Relaxed structures: P21/c Ba3P14(010) on P42/mnm SnO2(110)

1 cell of Ba3P14(010) on 3 of SnO2(110), with [100] along [1-10]; the film is strained by +2.8% and −3.7% in the plane and +0.5% along its normal. The learned potential PET-MAD placed the film on the substrate, for up to three pairs of terminations. DFT then relaxed up to 6 Å on each side of the interface, with the rest of the substrate held and the rest of the film rigid, and the same atoms of each slab alone.

The interface (9 Ba, 72 O, 42 P and 36 Sn atoms), relaxed in r2SCAN+rVV10:
159
Lattice="0 6.7203 0 -9.6145 0 0 0 0 53.76" pbc="T T F"
O -6.411 0 6.698
O -3.206 0 6.698
O -0.001 0 6.698
O -8.012 2.111 7.871
O -4.807 2.111 7.871
O -1.602 2.111 7.871
O -8.013 4.6 7.868
O -4.808 4.6 7.868
O -1.603 4.6 7.868
Sn -8.012 6.716 7.863
Sn -4.808 6.716 7.863
Sn -1.603 6.716 7.863
Sn -6.411 3.356 8.133
Sn -3.206 3.356 8.133
Sn -0.001 3.356 8.133
O -9.613 6.716 9.311
O -6.408 6.716 9.311
O -3.203 6.716 9.311
O -6.41 3.359 10.126
O -3.205 3.359 10.126
O -0.001 3.359 10.126
O -8.012 1.313 11.404
O -4.807 1.313 11.404
O -1.602 1.313 11.404
Sn -8.012 3.358 11.446
Sn -4.808 3.358 11.446
Sn -1.603 3.358 11.446
O -8.012 5.403 11.405
O -4.807 5.403 11.405
O -1.603 5.403 11.405
Sn -6.41 6.718 11.357
Sn -3.205 6.718 11.357
Sn 0 6.718 11.357
O -6.41 3.36 12.703
O -3.205 3.36 12.703
O 0 3.36 12.703
O -6.41 0 13.451
O -3.205 0 13.451
O 0 0 13.451
Sn -8.012 0 14.757
Sn -4.807 0 14.757
Sn -1.602 0 14.757
O -8.012 2.054 14.757
O -4.807 2.054 14.757
O -1.602 2.054 14.757
Sn -6.41 3.36 14.757
Sn -3.205 3.36 14.757
Sn 0 3.36 14.757
O -8.012 4.666 14.757
O -4.807 4.666 14.757
O -1.602 4.666 14.757
O -6.41 0 16.063
O -3.205 0 16.063
O 0 0 16.063
O -6.41 3.36 16.811
O -3.205 3.36 16.811
O 0 3.36 16.811
Sn -6.41 0 18.117
Sn -3.205 0 18.117
Sn 0 0 18.117
O -8.012 1.306 18.117
O -4.807 1.306 18.117
O -1.602 1.306 18.117
Sn -8.012 3.36 18.117
Sn -4.807 3.36 18.117
Sn -1.602 3.36 18.117
O -8.012 5.414 18.117
O -4.807 5.414 18.117
O -1.602 5.414 18.117
O -6.41 3.36 19.423
O -3.205 3.36 19.423
O 0 3.36 19.423
O -6.41 0 20.171
O -3.205 0 20.171
O 0 0 20.171
Sn -4.792 0.003 21.431
Sn -8.032 6.717 21.434
Sn -1.596 -0.001 21.513
O -8.011 2.046 21.462
O -1.599 2.046 21.471
O -4.812 2.055 21.484
Sn -9.611 3.358 21.509
Sn -6.42 3.362 21.471
Sn -3.199 3.361 21.475
O -8.015 4.67 21.451
O -4.81 4.668 21.487
O -1.598 4.674 21.471
O -6.412 6.706 22.699
O -9.583 0 22.821
O -3.229 0.004 22.806
O -6.462 3.368 23.519
O -3.19 3.362 23.509
O -9.588 3.363 23.552
Sn -4.832 3.351 24.748
Sn -6.414 6.709 24.657
O -4.878 1.285 24.833
O -1.564 1.314 24.833
O -1.619 5.431 24.82
Sn -3.195 0.056 24.864
Sn -1.59 3.371 24.93
O -7.955 5.432 24.907
Sn -9.608 6.708 24.9
O -7.955 1.264 24.985
Sn -8.019 3.351 24.97
O -4.851 5.447 24.985
O -3.302 3.323 26.094
O -9.613 3.38 26.187
O -6.354 3.378 26.171
P -3.295 0.058 27.47
P -9.491 6.356 27.587
P -1.768 5.295 27.943
Ba -4.808 4.007 28.049
P -2.507 1.77 28.554
P -0.32 1.49 28.66
P -2.075 5.37 30.069
P -1.625 0.76 30.337
Ba -8.725 4.346 30.267
P -5.676 1.704 30.486
P -5.709 3.728 31.251
P -7.419 0.659 31.416
P -5.311 0.426 32.312
Ba -2.715 2.996 32.455
P -8.419 2.087 32.684
P -6.684 3.347 33.183
P -0.508 5.189 33.342
P -5.318 1.829 33.972
P -1.875 6.71 34.127
P -3.622 5.449 34.55
Ba -7.535 6.296 34.925
P -0.534 3.77 34.979
P -2.638 3.99 35.81
P -0.933 0.352 36.086
P -0.94 5.035 36.804
Ba -3.988 1.002 36.915
P -7.021 3.682 37.038
P -7.038 1.644 37.753
P -5.32 4.713 38.033
Ba -0.432 2.411 38.91
P -7.426 4.946 38.861
P -4.348 3.252 39.297
P -6.1 2 39.716
P -2.655 0.166 39.869
P -7.46 3.525 40.501
P -1.294 5.363 40.657
P -9.151 6.612 41.077
Ba -5.283 5.808 41.423
P -2.611 1.575 41.527
P -0.493 1.345 42.349
P -2.249 4.969 42.62
P -2.204 0.272 43.319
Ba -8.739 4.351 43.375
P -5.917 1.623 43.616
P -5.796 3.697 44.225
P -7.643 0.723 44.76
Ba -2.992 2.713 45.208
P -5.579 0.469 45.598
P -8.529 2.331 45.871
P -6.706 3.499 46.251
P -5.399 1.959 47.12

The strained slab of P21/c Ba3P14(010) alone (9 Ba and 42 P atoms), relaxed in r2SCAN+rVV10:
51
Lattice="0 6.7203 0 -9.6145 0 0 0 0 33.6" pbc="T T F"
P -2.566 0.01 6.606
P -1.269 5.201 7.479
P -9.068 6.383 7.834
P -2.395 1.524 8.115
Ba -4.968 6.003 8.496
P -0.346 1.262 8.967
P -2.191 5.019 9.512
P -2.075 0.375 10.124
Ba -8.869 4.336 10.3
P -5.808 1.725 10.393
P -5.751 3.751 11.103
P -7.509 0.664 11.366
P -5.384 0.43 12.202
Ba -2.711 2.928 12.233
P -8.455 2.086 12.675
P -6.699 3.363 13.06
P -0.524 5.206 13.219
P -5.333 1.845 13.85
P -1.891 0.006 14.004
P -3.638 5.465 14.427
Ba -7.551 6.312 14.803
P -0.549 3.786 14.856
P -2.653 4.006 15.687
P -0.949 0.368 15.963
P -0.956 5.051 16.681
Ba -4.004 1.018 16.792
P -7.037 3.698 16.915
P -7.054 1.66 17.63
P -5.336 4.729 17.91
P -7.442 4.962 18.738
Ba -0.448 2.427 18.788
P -4.363 3.268 19.174
P -6.116 2.016 19.593
P -2.671 0.182 19.747
P -7.476 3.541 20.378
P -1.309 5.379 20.535
P -9.167 6.628 20.955
Ba -5.299 5.824 21.301
P -2.627 1.591 21.404
P -0.509 1.361 22.227
P -2.265 4.985 22.497
P -2.22 0.288 23.197
Ba -8.755 4.367 23.253
P -5.932 1.639 23.493
P -5.812 3.713 24.102
P -7.658 0.739 24.637
Ba -3.008 2.729 25.086
P -5.594 0.486 25.476
P -8.544 2.347 25.748
P -6.722 3.515 26.128
P -5.414 1.976 26.998
